Relaxed crystal structures

LiNbO3 (Pna21), relaxed in HSE06:
{"group": "Pna2_1", "cell": {"a": 5.387, "b": 5.147, "c": 7.781}, "sites": [["Li", "4a", 0.0425, 1.0106, 0.29], ["Nb", "4a", 0.4906, 0.0086, -0.0028], ["O", "4a", 0.4637, 0.1176, 0.2184], ["O", "4a", 0.318, 0.6864, 0.0137], ["O", "4a", 0.2847, 0.7028, 0.4064]]}

LiNbO3 (Pnma), relaxed in HSE06:
{"group": "Pbnm", "cell": {"a": 5.167, "b": 5.408, "c": 7.516}, "sites": [["Li", "4c", 1, -0.0063, 0.25], ["Nb", "4b", 0, 0.5, 0], ["O", "4c", 0.1153, 0.4712, 0.25], ["O", "8d", 0.6876, 0.3068, 0.058]]}

Li2Nb4O11 (R-3c), relaxed in HSE06:
{"group": "R-3c", "cell": {"a": 6.208, "c": 36.378}, "sites": [["Li", "12c", 0, 0, 0.3532], ["Nb", "18e", 0.3569, 0, 0.25], ["Nb", "6b", 0, 0, 0], ["O", "18e", 0.7584, 0, 0.25], ["O", "12c", 0, 0, 0.0932], ["O", "36f", 0.4392, 0.0467, 0.3021]]}

Li2Nb4O11 (R3c), relaxed in HSE06:
{"group": "R3c", "cell": {"a": 6.204, "c": 36.546}, "sites": [["Li", "6a", 0, 0, 0.3542], ["Li", "6a", 0, 0, 0.6475], ["Nb", "18b", 0.359, 0.003, 0.2526], ["Nb", "6a", 0, 0, 0.0046], ["O", "18b", 0.7573, -0.0007, 0.251], ["O", "6a", 0, 0, 0.0936], ["O", "6a", 0, 0, 0.9075], ["O", "18b", 0.4366, 0.046, 0.3027], ["O", "18b", 0.5608, 0.9544, 0.6983]]}

Li3Nb5O14 (R3), relaxed in HSE06:
{"group": "R3", "cell": {"a": 13.63, "c": 13.908}, "sites": [["Li", "9b", 0.238, 0.0434, 0.61], ["Li", "9b", 0.1885, 0.2343, 0.9496], ["Li", "9b", 0.1809, 0.2211, 0.4564], ["Nb", "3a", 0, 0, 1.0004], ["Nb", "3a", 0, 0, 0.3259], ["Nb", "3a", 0, 0, 0.6329], ["Nb", "9b", 0.258, 0.0529, 0.3274], ["Nb", "9b", 0.2354, 0.0528, 0.8322], ["Nb", "9b", 0.2017, 0.2479, 0.6681], ["Nb", "9b", 0.1815, 0.2344, 0.1677], ["O", "9b", 0.0727, 0.1385, 0.0642], ["O", "9b", 0.3559, 1.0019, 0.0612], ["O", "9b", 0.6347, 0.8494, 0.0679], ["O", "9b", 0.9257, 0.71, 0.0702], ["O", "9b", 0.1998, 0.5642, 0.0555], ["O", "9b", 0.489, 0.4245, 0.0697], ["O", "9b", 0.7678, 0.2846, 0.0552], ["O", "9b", 0.8973, 0.0323, 0.574], ["O", "9b", 0.1812, 0.8818, 0.5647], ["O", "9b", 0.4684, 0.7441, 0.5671], ["O", "9b", 0.7532, 0.6041, 0.5653], ["O", "9b", 0.0443, 0.4629, 0.5654], ["O", "9b", 0.3261, 0.3122, 0.5676], ["O", "9b", 0.6215, 0.1871, 0.5745]]}

Li3Nb7O19 (P63), relaxed in HSE06:
{"group": "P6_3", "cell": {"a": 6.206, "c": 20.099}, "sites": [["Li", "2b", "2/3", "1/3", 0.463], ["Li", "2b", "2/3", "1/3", 0.0355], ["Li", "2b", "1/3", "2/3", 0.2565], ["Nb", "2a", 0, 0, 0.0088], ["Nb", "6c", 0.7032, 0.6724, 0.3492], ["Nb", "6c", 0.6978, 0.6656, 0.1559], ["O", "6c", 0.0886, 0.6659, 0.3425], ["O", "6c", 0.0878, 0.668, 0.1519], ["O", "6c", 0.7659, 0.7103, 0.4393], ["O", "6c", 0.7666, 0.7088, 0.0521], ["O", "6c", 0.6924, 0.6382, 0.2465], ["O", "2a", 0, 0, 0.329], ["O", "2a", 0, 0, 0.1602], ["O", "2b", "2/3", "1/3", 0.3581], ["O", "2b", "2/3", "1/3", 0.1338]]}

LiNbO3 (R3), relaxed in HSE06:
{"group": "R3", "cell": {"a": 10.654, "c": 6.591}, "sites": [["Li", "3a", 0, 0, 0.11], ["Li", "9b", 0.6788, 0.8211, 0.3628], ["Nb", "3a", 0, 0, 0.5272], ["Nb", "9b", 0.6687, 0.8418, 0.8526], ["O", "9b", 0.1576, 0.1315, 0.3105], ["O", "9b", 0.8325, 0.8606, 0.6593], ["O", "9b", 0.0368, 0.2653, 0.0624], ["O", "9b", 0.9616, 0.7362, 0.9194]]}

LiNbO3 (P21212), relaxed in HSE06:
{"group": "P2_12_12", "cell": {"a": 7.548, "b": 7.551, "c": 7.561}, "sites": [["Li", "2a", 0, 0, 0.3439], ["Li", "2a", 0, 0, 0.7564], ["Li", "2b", 0, 0.5, 0.2375], ["Li", "2b", 0, 0.5, 0.7642], ["Nb", "4c", 0.245, 0.255, 0.5168], ["Nb", "4c", 0.2662, 0.7362, 0.9854], ["O", "4c", -0.0024, 0.1845, 0.543], ["O", "4c", -0.0019, 0.1934, 0.946], ["O", "4c", 0.2959, -0.0016, 0.4343], ["O", "4c", 0.2997, -0.0018, 0.0566], ["O", "4c", 0.1866, 0.2967, 0.2518], ["O", "4c", 0.1934, 0.6949, 0.2515]]}

LiNbO3 (P63), relaxed in HSE06:
{"group": "P6_3", "cell": {"a": 4.988, "c": 4.604}, "sites": [["Li", "2a", 0, 0, 0.27], ["Nb", "2b", "1/3", "2/3", 0.3269], ["O", "6c", 0.3434, 0.003, 0.0265]]}

LiNbO3 (P31c), relaxed in HSE06:
{"group": "P31c", "cell": {"a": 5.12, "c": 9.285}, "sites": [["Li", "2b", "1/3", "2/3", 0.95], ["Li", "2b", "1/3", "2/3", 0.5838], ["Nb", "2a", 0, 0, 0.0155], ["Nb", "2b", "1/3", "2/3", 0.2684], ["O", "6c", 0.2957, 0.3427, 0.1153], ["O", "6c", 0.7004, 0.6586, 0.8767]]}

Li2Nb4O11 (R3c), relaxed in HSE06:
{"group": "R3c", "cell": {"a": 6.16, "c": 37.194}, "sites": [["Li", "6a", 0, 0, 0.3], ["Li", "6a", 0, 0, 0.6479], ["Nb", "18b", 0.3671, -0.0031, 0.2466], ["Nb", "6a", 0, 0, -0.0058], ["O", "18b", 0.7537, 0.0023, 0.2524], ["O", "6a", 0, 0, 0.0951], ["O", "6a", 0, 0, 0.9083], ["O", "18b", 0.4132, 0.0474, 0.3043], ["O", "18b", 0.5729, 0.9348, 0.6992]]}

Li2Nb4O11 (Cc), relaxed in HSE06:
{"group": "Cc", "cell": {"a": 11.141, "b": 6.073, "c": 14.446, "beta": 122.6}, "sites": [["Li", "4a", 0.7084, 0.1643, 0.0626], ["Li", "4a", 0.346, 0.023, 0.9523], ["Nb", "4a", -0.0213, 0.0235, 0.0172], ["Nb", "4a", 0.6674, 0.827, 0.7582], ["Nb", "4a", 0.5082, 0.3709, 0.7793], ["Nb", "4a", 0.3171, 0.8213, 0.7521], ["O", "4a", 0.1864, 0.0076, 0.2906], ["O", "4a", 0.81, -0.015, 0.73], ["O", "4a", 0.3816, 0.1024, 0.7536], ["O", "4a", 0.4978, 0.7217, 0.7628], ["O", "4a", 0.6108, 0.11, 0.7624], ["O", "4a", 0.824, 0.8277, 0.9127], ["O", "4a", 0.5844, 0.3748, 0.9249], ["O", "4a", 0.4103, 0.759, 0.9126], ["O", "4a", 0.1652, 0.1657, 0.104], ["O", "4a", 0.4048, 0.6165, 0.0959], ["O", "4a", 0.5729, 0.2435, 0.1039]]}
